Relaxed structures from a DFT study of interstitial O near the interface of orthorhombic HfO2(100) on amorphous SiO2

They can include metastable forms and reference structures, such as a clean host or a free molecule. Learned potentials proposed many of the starting structures, and made any amorphous part.

A periodic cell (Hf50O175Si37), relaxed in r2SCAN:
262
Lattice="11.2608 0 0 0.0512 11.2991 0 0 0 25.829" pbc="T T T"
O 9.639 7.992 0.008
O 11.156 10.236 0.027
O 6.698 1.089 0.139
O 2.87 6.023 0.182
O 4.93 7.644 0.216
O 9.266 1.919 0.301
O 0.332 6.775 0.333
O 7.232 8.851 0.263
O 4.851 4.149 0.416
O 2.443 10.924 0.383
Hf 2.401 1.851 0.943
Hf 9.07 4.128 0.951
Hf 1.084 4.965 0.954
Hf 3.543 9.301 1.083
Hf 11.248 8.592 1.187
Hf 6.803 10.697 1.248
Hf 4.619 5.878 1.296
Hf 10.423 0.625 1.432
Hf 5.872 2.801 1.352
Hf 8.194 7.394 1.404
O 8.754 10.712 1.741
O 4.222 1.6 1.776
O 10.863 3.69 1.834
O 6.557 6.192 1.87
O 1.85 8.428 1.887
O 0.95 1.098 2.442
O 7.671 3.327 2.414
O 2.018 3.404 2.425
O 5.316 10.056 2.388
O 8.861 5.596 2.568
O 4.151 7.886 2.64
O 9.893 7.91 2.554
O 6.464 1.019 2.718
O 3.218 5.574 2.668
O 10.995 10.202 2.668
O 0.722 6.108 2.945
O 5.291 4.001 3.027
O 7.48 8.636 2.993
O 3.019 10.675 3.016
O 9.765 1.623 3.114
Hf 4.595 0.517 3.596
Hf 0.264 2.849 3.606
Hf 7.035 5.105 3.639
Hf 2.416 7.305 3.61
Hf 9.241 9.669 3.708
Hf 7.918 1.816 4.011
Hf 3.419 4.065 4.014
Hf 10.268 6.286 4.011
Hf 5.633 8.563 3.956
Hf 1.263 10.844 3.971
O 3.481 1.965 4.448
O 10.292 4.223 4.506
O 5.796 6.501 4.469
O 1.239 8.752 4.493
O 8.062 11.058 4.522
O 0.505 1.292 5.006
O 7.265 3.564 5.045
O 9.524 8.085 5.045
O 5.043 10.322 5.009
O 2.731 5.813 5.113
O 1.666 3.543 5.203
O 8.43 5.815 5.193
O 3.918 8.058 5.234
O 10.67 10.347 5.245
O 6.148 1.3 5.3
O 4.648 4.251 5.718
O 0.163 6.513 5.725
O 6.91 8.793 5.683
O 2.452 11.046 5.711
O 9.117 2.025 5.754
Hf 2.293 1.801 6.261
Hf 9.065 4.081 6.277
Hf 4.549 6.332 6.263
Hf 0.07 8.607 6.253
Hf 6.822 10.86 6.267
Hf 10.317 0.635 6.594
Hf 5.834 2.874 6.647
Hf 1.356 5.118 6.645
Hf 8.083 7.406 6.582
Hf 3.637 9.647 6.599
O 10.895 3.951 7.143
O 6.393 6.205 7.097
O 1.909 8.521 7.119
O 4.111 1.729 7.172
O 8.634 10.786 7.159
O 0.827 1.134 7.564
O 9.864 7.933 7.628
O 5.395 10.204 7.638
O 7.61 3.426 7.695
O 3.145 5.642 7.677
O 8.743 5.669 7.809
O 4.263 7.945 7.833
O 10.993 10.175 7.799
O 6.503 1.154 7.943
O 1.988 3.375 7.897
O 0.762 6.231 8.338
O 7.498 8.526 8.331
O 9.739 1.728 8.421
O 5.237 3.937 8.409
O 3.068 10.778 8.361
Hf 4.723 0.645 8.935
Hf 0.182 2.88 8.918
Hf 6.915 5.2 8.885
Hf 2.496 7.407 8.857
Hf 9.192 9.705 8.861
Hf 1.219 10.79 9.126
Hf 10.166 6.403 9.163
Hf 7.901 1.917 9.326
Hf 3.41 4.032 9.325
Hf 5.676 8.671 9.275
O 1.196 8.727 9.633
O 5.666 6.575 9.666
O 10.241 4.324 9.778
O 8.227 11.207 9.949
O 3.531 1.958 9.974
O 0.654 1.235 10.061
O 2.72 5.826 10.232
O 9.553 8.146 10.221
O 5.121 10.432 10.236
O 10.663 10.354 10.341
O 7.262 3.694 10.369
O 8.366 5.959 10.372
O 3.861 8.178 10.508
O 6.151 1.446 10.587
O 1.608 3.54 10.578
O 4.632 4.304 11.026
O 11.264 6.547 10.987
O 6.953 8.905 10.955
O 2.231 10.805 11.084
O 9.095 2.188 11.159
Hf 4.437 6.393 11.419
Hf 0.132 8.637 11.414
Hf 2.159 1.555 11.489
Hf 8.985 4.264 11.457
Hf 6.696 10.916 11.639
Hf 9.915 0.384 11.681
Hf 1.235 5.256 11.817
Hf 8.205 7.535 11.83
Hf 5.854 3.027 12.067
O 6.359 6.34 12.133
O 1.825 8.211 12.276
Hf 3.337 9.498 12.276
O 10.849 4.018 12.367
O 0.307 1.42 12.548
O 8.418 10.978 12.579
O 3.019 5.756 12.812
O 3.441 0.903 12.923
O 9.884 8.129 12.873
O 10.969 10.269 12.923
O 8.754 5.761 12.963
O 6.063 1.246 13.089
O 4.598 7.714 13.142
O 5.19 10.317 13.063
O 1.783 3.22 13.244
O 7.395 3.785 13.182
Si 0.102 2.818 13.313
O 4.435 3.327 13.514
O 7.283 8.223 13.547
Si 6.078 7.196 13.552
Si 4.779 0.475 13.747
O 0.79 5.839 13.742
Si 10.336 9.226 14.004
O 9.871 2.462 14.134
Si 7.777 5.112 14.113
O 2.739 9.817 14.172
Si 3.065 3.429 14.33
Si 2.275 6.063 14.292
O 6.444 5.966 14.594
O 0.346 8.676 14.827
O 11.107 2.71 15.013
O 2.833 4.802 15.147
O 9.217 9.578 15.124
O 2.579 7.368 15.168
Si 1.927 8.852 15.156
O 4.749 0.653 15.374
O 2.795 2.278 15.451
O 8.662 4.946 15.455
O 0.439 0.222 16.002
Si 11.081 1.647 16.343
Si 4.071 1.803 16.325
O 9.507 7.307 16.405
O 5.014 3.137 16.473
Si 9.219 8.896 16.606
O 9.522 1.48 16.669
Si 9.387 5.724 16.681
O 1.87 9.424 16.698
O 10.777 4.941 17.007
O 7.472 3.053 17.227
Si 0.639 10.351 17.16
O 0.589 2.578 17.399
O 7.798 9.12 17.407
O 10.476 9.585 17.398
Si 6.011 3.574 17.669
O 3.664 1.378 17.844
Si 8.634 2.15 17.849
Si 11.032 3.792 18.131
O 6.087 5.148 18.074
O 8.629 5.545 18.083
O 0.981 11.199 18.5
O 7.94 0.968 18.687
O 9.672 3.079 18.692
Si 7.072 8.887 18.868
O 5.544 2.762 18.985
Si 7.317 5.783 18.958
O 5.459 9.053 19.155
Si 4.248 1.852 19.301
O 0.641 4.334 19.343
O 7.286 7.35 19.264
O 1.259 6.906 19.686
O 9.995 0.002 19.917
Si 8.409 0.077 19.948
O 7.803 9.907 19.892
Si 0.327 10.924 19.956
O 4.734 0.557 20.111
O 0.487 9.348 20.16
O 3.28 2.663 20.342
O 7.454 5.034 20.375
Si 1.155 5.44 20.369
O 3.064 8.749 20.372
Si 1.542 8.229 20.585
Si 4.676 8.786 20.575
O 2.629 5.1 20.897
O 0.954 0.488 21.12
O 5.076 4.345 21.16
O 8 0.851 21.28
O 5.161 7.428 21.317
Si 3.563 3.899 21.392
Si 4.686 0.187 21.692
Si 6.574 4.606 21.657
O 0.181 5.512 21.663
O 5.06 9.915 21.678
O 1.133 7.904 22.121
O 7.224 3.252 22.228
O 3.25 0.452 22.318
Si 7.241 1.66 22.417
Si 1.682 0.686 22.535
O 5.743 1.068 22.538
O 6.486 5.762 22.792
Si 0.465 6.598 22.837
Si 5.447 7.01 22.863
O 3.385 3.67 22.993
O 1.391 2.162 23.131
O 4.072 6.671 23.627
O 1.236 10.9 23.642
O 10.358 6.775 23.668
O 6.159 8.208 23.718
O 8.094 1.412 23.772
O 1.609 6.162 23.875
Si 2.52 2.862 24.109
Si 2.816 6.943 24.651
O 3.315 1.741 24.936
O 2.64 8.476 25.135
Si 5.86 8.678 25.22
Si 1.143 11.078 25.23
Si 7.9 1.934 25.261
Si 10.139 6.442 25.256
O 1.882 3.588 25.471
O 10.632 4.791 25.501
O 7.407 3.434 25.61
O 5.188 10.105 25.599
O 0.584 1.247 25.748
O 8.592 5.899 25.797

A periodic cell (Hf50O175Si37, charge -1, net moment 1 μB), relaxed in r2SCAN:
262
Lattice="11.2608 0 0 0.0512 11.2991 0 0 0 25.829" pbc="T T T"
O 9.645 7.996 0.018
O 11.164 10.239 0.039
O 6.709 1.086 0.129
O 2.876 6.027 0.189
O 4.932 7.649 0.23
O 9.275 1.904 0.276
O 0.338 6.779 0.343
O 7.235 8.857 0.275
O 4.871 4.162 0.409
O 2.451 10.933 0.394
Hf 9.073 4.126 0.948
Hf 2.407 1.855 0.954
Hf 1.091 4.967 0.964
Hf 3.549 9.315 1.114
Hf 11.254 8.596 1.202
Hf 5.881 2.804 1.345
Hf 4.625 5.879 1.309
Hf 6.811 10.706 1.26
Hf 10.425 0.629 1.44
Hf 8.201 7.397 1.417
O 8.76 10.715 1.746
O 4.231 1.607 1.78
O 10.865 3.687 1.831
O 6.562 6.202 1.875
O 1.853 8.434 1.9
O 0.955 1.101 2.448
O 7.673 3.33 2.405
O 2.02 3.409 2.421
O 5.325 10.059 2.401
O 8.866 5.599 2.571
O 9.899 7.913 2.567
O 6.47 1.026 2.716
O 3.215 5.579 2.672
O 4.152 7.89 2.656
O 10.997 10.207 2.68
O 5.293 4.014 3.017
O 0.723 6.108 2.951
O 7.488 8.637 3.004
O 3.025 10.68 3.019
O 9.765 1.629 3.112
Hf 4.605 0.523 3.611
Hf 0.266 2.853 3.614
Hf 7.04 5.111 3.646
Hf 2.419 7.309 3.629
Hf 9.248 9.669 3.729
Hf 7.922 1.819 4.021
Hf 3.422 4.071 4.021
Hf 10.271 6.289 4.027
Hf 5.639 8.566 3.974
Hf 1.268 10.847 3.986
O 3.484 1.973 4.445
O 10.29 4.225 4.506
O 5.798 6.502 4.473
O 1.244 8.757 4.505
O 8.066 11.062 4.526
O 0.506 1.297 5.007
O 7.266 3.567 5.04
O 5.044 10.325 5.016
O 2.736 5.817 5.12
O 9.528 8.09 5.062
O 1.664 3.551 5.193
O 8.434 5.818 5.203
O 3.922 8.061 5.246
O 6.149 1.3 5.295
O 10.678 10.35 5.261
O 4.65 4.256 5.716
O 0.169 6.519 5.73
O 6.917 8.793 5.691
O 2.454 11.051 5.715
O 9.119 2.026 5.759
Hf 2.287 1.812 6.271
Hf 9.066 4.085 6.292
Hf 4.549 6.338 6.281
Hf 0.075 8.613 6.283
Hf 6.821 10.858 6.282
Hf 10.316 0.636 6.618
Hf 8.094 7.412 6.611
Hf 3.627 9.651 6.621
Hf 5.827 2.876 6.65
Hf 1.36 5.122 6.658
O 10.895 3.961 7.144
O 6.397 6.213 7.102
O 1.909 8.514 7.135
O 4.114 1.723 7.16
O 8.639 10.777 7.165
O 0.822 1.147 7.565
O 5.391 10.201 7.636
O 7.605 3.427 7.689
O 3.147 5.645 7.684
O 9.878 7.932 7.65
O 8.747 5.672 7.827
O 4.255 7.94 7.84
O 11.004 10.186 7.829
O 6.496 1.152 7.931
O 2.002 3.377 7.867
O 7.505 8.528 8.339
O 9.725 1.728 8.428
O 5.238 3.937 8.407
O 0.763 6.221 8.351
O 3.059 10.781 8.369
Hf 0.196 2.878 8.925
Hf 6.913 5.203 8.898
Hf 2.497 7.395 8.894
Hf 9.213 9.708 8.889
Hf 4.704 0.663 8.951
Hf 10.181 6.388 9.208
Hf 1.23 10.8 9.199
Hf 7.879 1.908 9.313
Hf 3.408 4.039 9.339
Hf 5.669 8.66 9.274
O 5.65 6.561 9.667
O 1.197 8.713 9.664
O 10.212 4.309 9.797
O 8.209 11.206 9.934
O 3.516 1.986 9.954
O 0.679 1.256 10.062
O 9.56 8.141 10.241
O 5.112 10.427 10.219
O 2.722 5.816 10.253
O 7.274 3.691 10.368
O 8.35 5.976 10.39
O 10.671 10.351 10.385
O 1.544 3.564 10.49
O 3.854 8.179 10.522
O 6.131 1.445 10.561
O 6.905 8.87 10.944
O 4.625 4.294 11.048
O 11.271 6.49 11.035
O 9.102 2.173 11.141
O 2.25 10.83 11.12
Hf 4.425 6.401 11.443
Hf 0.135 8.609 11.446
Hf 2.153 1.657 11.548
Hf 8.967 4.297 11.474
Hf 6.665 10.894 11.61
Hf 9.86 0.338 11.775
Hf 1.235 5.141 11.92
Hf 8.198 7.57 11.857
Hf 5.879 3.033 12.091
O 6.352 6.354 12.153
O 1.817 8.255 12.327
Hf 3.32 9.533 12.317
O 0.361 1.409 12.543
O 10.764 3.941 12.493
O 8.393 10.705 12.502
O 2.989 5.848 12.817
O 3.538 0.962 12.894
O 9.899 8.121 12.904
O 2.109 3.306 12.974
O 8.759 5.807 12.973
O 10.972 10.277 12.976
O 6.158 1.222 13.068
O 5.2 10.324 13.074
O 7.417 3.842 13.164
O 4.597 7.733 13.171
O 9.354 1.901 13.393
Si 10.883 2.583 13.359
O 4.646 3.386 13.617
Si 6.071 7.21 13.571
O 7.279 8.234 13.568
Si 4.845 0.504 13.743
O 0.785 5.824 13.798
Si 10.333 9.222 14.034
Si 7.785 5.152 14.122
Si 3.154 3.464 14.233
O 2.734 9.847 14.218
Si 2.273 6.083 14.326
O 6.458 5.993 14.623
O 0.079 2.706 14.872
O 0.336 8.683 14.871
O 2.903 4.816 15.105
O 9.2 9.58 15.136
O 2.56 7.389 15.214
Si 1.916 8.881 15.201
O 4.824 0.692 15.369
O 2.874 2.312 15.366
O 8.69 4.963 15.453
O 0.452 0.279 15.999
Si 11.185 1.788 16.183
Si 4.107 1.852 16.289
O 9.52 7.327 16.439
O 9.592 1.661 16.501
O 5.051 3.175 16.508
Si 9.219 8.917 16.622
Si 9.411 5.737 16.693
O 1.838 9.47 16.737
O 10.804 4.972 17.023
Si 0.612 10.434 17.161
O 7.507 3.071 17.256
O 0.653 2.617 17.366
O 7.789 9.122 17.414
O 10.449 9.652 17.41
Si 6.048 3.571 17.708
O 3.673 1.418 17.81
Si 8.726 2.169 17.762
Si 11.088 3.792 18.112
O 6.107 5.141 18.144
O 8.642 5.551 18.092
O 0.929 11.267 18.519
O 8.11 0.904 18.551
O 9.731 3.07 18.675
Si 7.078 8.896 18.876
O 5.588 2.72 19.008
Si 7.35 5.795 18.991
O 5.461 9.034 19.154
Si 4.25 1.853 19.278
O 0.673 4.334 19.349
O 7.322 7.367 19.294
O 1.283 6.904 19.693
Si 8.428 0.104 19.912
O 7.776 9.952 19.887
Si 0.336 10.933 19.98
O 4.674 0.532 20.087
O 0.526 9.354 20.134
O 10.049 11.259 20.083
O 3.31 2.681 20.338
O 7.497 5.064 20.42
Si 1.174 5.439 20.376
O 3.083 8.748 20.394
Si 1.559 8.231 20.585
Si 4.692 8.788 20.581
O 2.646 5.109 20.922
O 1.002 0.486 21.13
O 7.936 0.981 21.156
O 5.101 4.372 21.163
O 5.178 7.435 21.332
Si 3.592 3.909 21.395
Si 4.686 0.191 21.674
Si 6.591 4.639 21.684
O 0.194 5.518 21.668
O 5.091 9.925 21.671
O 1.127 7.918 22.119
O 7.225 3.295 22.289
O 3.272 0.436 22.354
Si 7.233 1.696 22.386
O 5.738 1.098 22.497
Si 1.705 0.685 22.552
O 6.491 5.789 22.824
Si 0.471 6.609 22.84
Si 5.45 7.032 22.882
O 3.416 3.667 22.997
O 1.417 2.164 23.142
O 4.072 6.692 23.639
O 8.085 1.392 23.738
O 10.364 6.782 23.675
O 6.156 8.234 23.733
O 1.241 10.903 23.655
O 1.614 6.181 23.881
Si 2.546 2.868 24.117
Si 2.819 6.958 24.667
O 3.338 1.751 24.951
Si 7.908 1.923 25.234
O 2.641 8.488 25.154
Si 5.859 8.688 25.24
Si 1.15 11.081 25.243
Si 10.147 6.447 25.263
O 1.896 3.595 25.473
O 10.64 4.796 25.502
O 7.423 3.426 25.59
O 5.187 10.113 25.62
O 0.594 1.253 25.755
O 8.599 5.902 25.802

A periodic cell (Hf50O175Si37), relaxed in r2SCAN:
262
Lattice="11.2608 0 0 0.0512 11.2991 0 0 0 25.829" pbc="T T T"
O 9.643 8.002 0.011
O 11.162 10.248 0.04
O 6.709 1.095 0.128
O 2.868 6.031 0.191
O 4.927 7.656 0.219
O 9.274 1.917 0.287
O 0.327 6.778 0.345
O 7.232 8.857 0.264
O 4.867 4.163 0.41
O 2.452 10.935 0.388
Hf 2.412 1.859 0.938
Hf 9.073 4.13 0.942
Hf 1.085 4.965 0.941
Hf 3.547 9.308 1.082
Hf 11.254 8.6 1.192
Hf 6.811 10.707 1.242
Hf 5.885 2.809 1.34
Hf 4.624 5.887 1.294
Hf 10.428 0.634 1.432
Hf 8.201 7.405 1.407
O 8.76 10.718 1.745
O 4.235 1.611 1.774
O 10.864 3.697 1.832
O 6.559 6.213 1.874
O 1.852 8.444 1.899
O 0.957 1.109 2.443
O 7.676 3.337 2.403
O 2.025 3.418 2.418
O 5.325 10.069 2.386
O 8.865 5.607 2.574
O 4.156 7.901 2.644
O 9.9 7.919 2.561
O 6.479 1.028 2.716
O 3.23 5.593 2.676
O 10.999 10.212 2.681
O 5.297 4.015 3.021
O 0.731 6.117 2.957
O 7.491 8.649 2.998
O 3.027 10.692 3.023
O 9.771 1.635 3.115
Hf 4.604 0.531 3.593
Hf 0.272 2.86 3.602
Hf 7.042 5.117 3.636
Hf 2.42 7.319 3.615
Hf 9.25 9.673 3.714
Hf 7.928 1.826 4.009
Hf 3.421 4.082 4.008
Hf 10.276 6.296 4.017
Hf 5.64 8.573 3.95
Hf 1.271 10.855 3.974
O 3.493 1.985 4.447
O 10.297 4.231 4.508
O 5.81 6.515 4.479
O 1.244 8.765 4.506
O 8.084 11.069 4.536
O 0.51 1.304 5.001
O 7.274 3.571 5.027
O 5.055 10.33 5.002
O 2.742 5.831 5.123
O 9.535 8.097 5.058
O 1.669 3.562 5.197
O 8.441 5.825 5.21
O 3.927 8.073 5.234
O 6.158 1.303 5.294
O 10.676 10.361 5.273
O 4.655 4.278 5.712
O 0.17 6.525 5.737
O 6.929 8.799 5.686
O 2.458 11.063 5.713
O 9.129 2.037 5.772
Hf 2.287 1.819 6.258
Hf 9.082 4.093 6.278
Hf 4.566 6.356 6.268
Hf 0.078 8.615 6.272
Hf 6.833 10.852 6.256
Hf 10.325 0.644 6.607
Hf 5.818 2.896 6.609
Hf 8.099 7.415 6.606
Hf 3.638 9.66 6.593
Hf 1.374 5.136 6.653
O 6.411 6.213 7.118
O 1.917 8.534 7.131
O 4.113 1.743 7.155
O 10.905 3.98 7.158
O 8.628 10.843 7.215
O 0.815 1.162 7.557
O 7.599 3.431 7.648
O 5.394 10.216 7.625
O 3.17 5.654 7.688
O 9.88 7.94 7.652
O 8.751 5.669 7.849
O 4.276 7.956 7.822
O 10.989 10.195 7.836
O 6.481 1.155 7.911
O 2.017 3.393 7.883
O 7.521 8.571 8.327
O 5.272 3.929 8.413
O 0.779 6.229 8.358
O 3.068 10.797 8.359
O 9.738 1.791 8.504
Hf 4.693 0.662 8.929
Hf 0.214 2.917 8.933
Hf 6.928 5.197 8.908
Hf 2.518 7.421 8.874
Hf 9.219 9.723 8.902
Hf 7.828 1.9 9.198
Hf 10.188 6.395 9.198
Hf 1.231 10.802 9.166
Hf 3.432 4.062 9.325
Hf 5.683 8.69 9.26
O 1.207 8.722 9.647
O 5.697 6.597 9.664
O 10.25 4.312 9.854
O 8.272 0.014 10.017
O 0.715 1.273 10.037
O 3.569 2.001 9.968
O 2.75 5.845 10.248
O 9.581 8.153 10.234
O 5.151 10.46 10.221
O 7.447 3.625 10.354
O 8.363 5.994 10.421
O 10.707 10.352 10.405
O 1.638 3.568 10.549
O 3.887 8.211 10.489
O 6.169 1.475 10.554
O 6.979 8.943 10.913
O 4.725 4.352 10.996
O 11.284 6.528 11.023
O 2.259 10.822 11.075
Hf 4.451 6.444 11.424
Hf 0.174 8.612 11.443
Hf 2.198 1.589 11.505
Hf 9.01 4.382 11.568
Hf 6.707 10.935 11.622
O 9.087 2.242 11.745
Hf 9.922 0.291 11.827
Hf 1.27 5.225 11.869
Hf 8.206 7.609 11.855
Hf 5.874 3.045 12.068
O 6.369 6.425 12.152
O 1.874 8.238 12.286
Hf 3.351 9.568 12.342
O 10.866 4.03 12.432
O 0.412 1.355 12.502
O 8.413 10.768 12.579
O 3.071 5.767 12.825
O 3.495 0.822 12.902
O 9.917 8.124 12.89
O 8.749 5.843 13.037
O 11.005 10.254 13.01
O 6.126 1.255 13.069
O 4.588 7.782 13.139
O 5.259 10.321 13.081
O 9.494 2.115 13.18
O 1.822 3.207 13.152
O 7.332 3.914 13.183
Si 11.267 2.708 13.303
O 4.433 3.281 13.467
Si 6.067 7.283 13.565
O 7.283 8.296 13.558
Si 4.848 0.487 13.753
O 0.841 5.873 13.757
Si 10.365 9.178 14.06
Si 7.73 5.198 14.161
O 2.745 9.817 14.227
Si 3.046 3.396 14.285
Si 2.326 6.062 14.316
O 6.409 6.068 14.628
O 11.217 2.633 14.886
O 0.376 8.609 14.858
O 2.865 4.767 15.125
O 2.633 7.359 15.208
Si 1.947 8.835 15.213
O 9.237 9.541 15.158
O 4.823 0.681 15.372
O 2.831 2.244 15.411
O 8.606 4.968 15.492
O 0.426 0.221 16.006
Si 11.105 1.712 16.191
Si 4.096 1.817 16.315
O 9.521 7.294 16.448
O 9.524 1.547 16.533
O 5.012 3.166 16.488
Si 9.386 5.71 16.718
Si 9.232 8.883 16.651
O 1.858 9.428 16.738
O 10.766 4.909 17
O 7.468 3.042 17.217
Si 0.63 10.388 17.175
O 0.581 2.549 17.368
O 7.803 9.1 17.434
O 10.478 9.593 17.432
Si 6.024 3.57 17.685
O 3.686 1.373 17.829
Si 8.658 2.121 17.767
Si 11.032 3.739 18.108
O 6.107 5.14 18.11
O 8.647 5.536 18.131
O 0.978 11.207 18.529
O 7.994 0.899 18.582
O 9.666 3.031 18.665
Si 7.07 8.877 18.893
O 5.563 2.743 18.995
Si 7.333 5.776 19
O 5.451 9.027 19.153
Si 4.256 1.842 19.293
O 0.611 4.301 19.341
O 7.298 7.346 19.308
O 1.208 6.883 19.679
Si 8.402 0.088 19.914
O 7.772 9.924 19.91
Si 0.318 10.917 19.973
O 10.035 11.279 19.975
O 4.727 0.544 20.11
O 0.478 9.341 20.181
O 3.289 2.659 20.331
O 3.048 8.703 20.34
O 7.464 5.029 20.419
Si 1.12 5.413 20.358
Si 1.523 8.203 20.572
Si 4.654 8.76 20.563
O 2.603 5.09 20.882
O 0.95 0.484 21.134
O 5.06 4.376 21.146
O 7.958 0.941 21.192
O 5.149 7.412 21.319
Si 3.555 3.903 21.373
Si 4.677 0.168 21.688
Si 6.551 4.612 21.68
O 0.168 5.486 21.673
O 5.015 9.89 21.672
O 1.143 7.875 22.116
O 3.251 0.463 22.326
O 7.16 3.255 22.283
Si 7.224 1.658 22.401
Si 1.682 0.686 22.54
O 5.752 1.014 22.545
O 6.462 5.764 22.82
Si 0.461 6.581 22.835
Si 5.431 7.016 22.868
O 3.384 3.672 22.979
O 1.389 2.16 23.142
O 4.054 6.69 23.635
O 8.102 1.399 23.747
O 10.357 6.781 23.669
O 6.15 8.216 23.717
O 1.243 10.898 23.651
O 1.595 6.155 23.893
Si 2.527 2.867 24.1
Si 2.801 6.95 24.658
O 3.328 1.755 24.938
Si 7.911 1.932 25.236
O 2.623 8.481 25.151
Si 5.859 8.686 25.218
Si 1.15 11.085 25.235
Si 10.14 6.451 25.255
O 1.889 3.594 25.466
O 10.633 4.796 25.494
O 7.421 3.434 25.592
O 5.189 10.113 25.599
O 0.594 1.256 25.752
O 8.595 5.908 25.803
